Relaxed crystal structures

CdAl4As4S (I-4), relaxed in r2SCAN:
{"group": "I-4", "cell": {"a": 9.011, "c": 5.704}, "sites": [["Cd", "2a", 0, 0, 0], ["S", "2c", 0, 0.5, 0.25], ["Al", "8g", 0.4008, 0.1985, 0.0017], ["As", "8g", 0.212, 0.1069, 0.2667]]}

CuAlGeTe4 (I-4), relaxed in r2SCAN:
{"group": "I-4", "cell": {"a": 5.96, "c": 11.723}, "sites": [["Cu", "2a", 0, 0, 0], ["Al", "2c", 0, 0.5, 0.25], ["Ge", "2b", 0, 0, 0.5], ["Te", "8g", 0.2317, 0.2637, 0.8688]]}
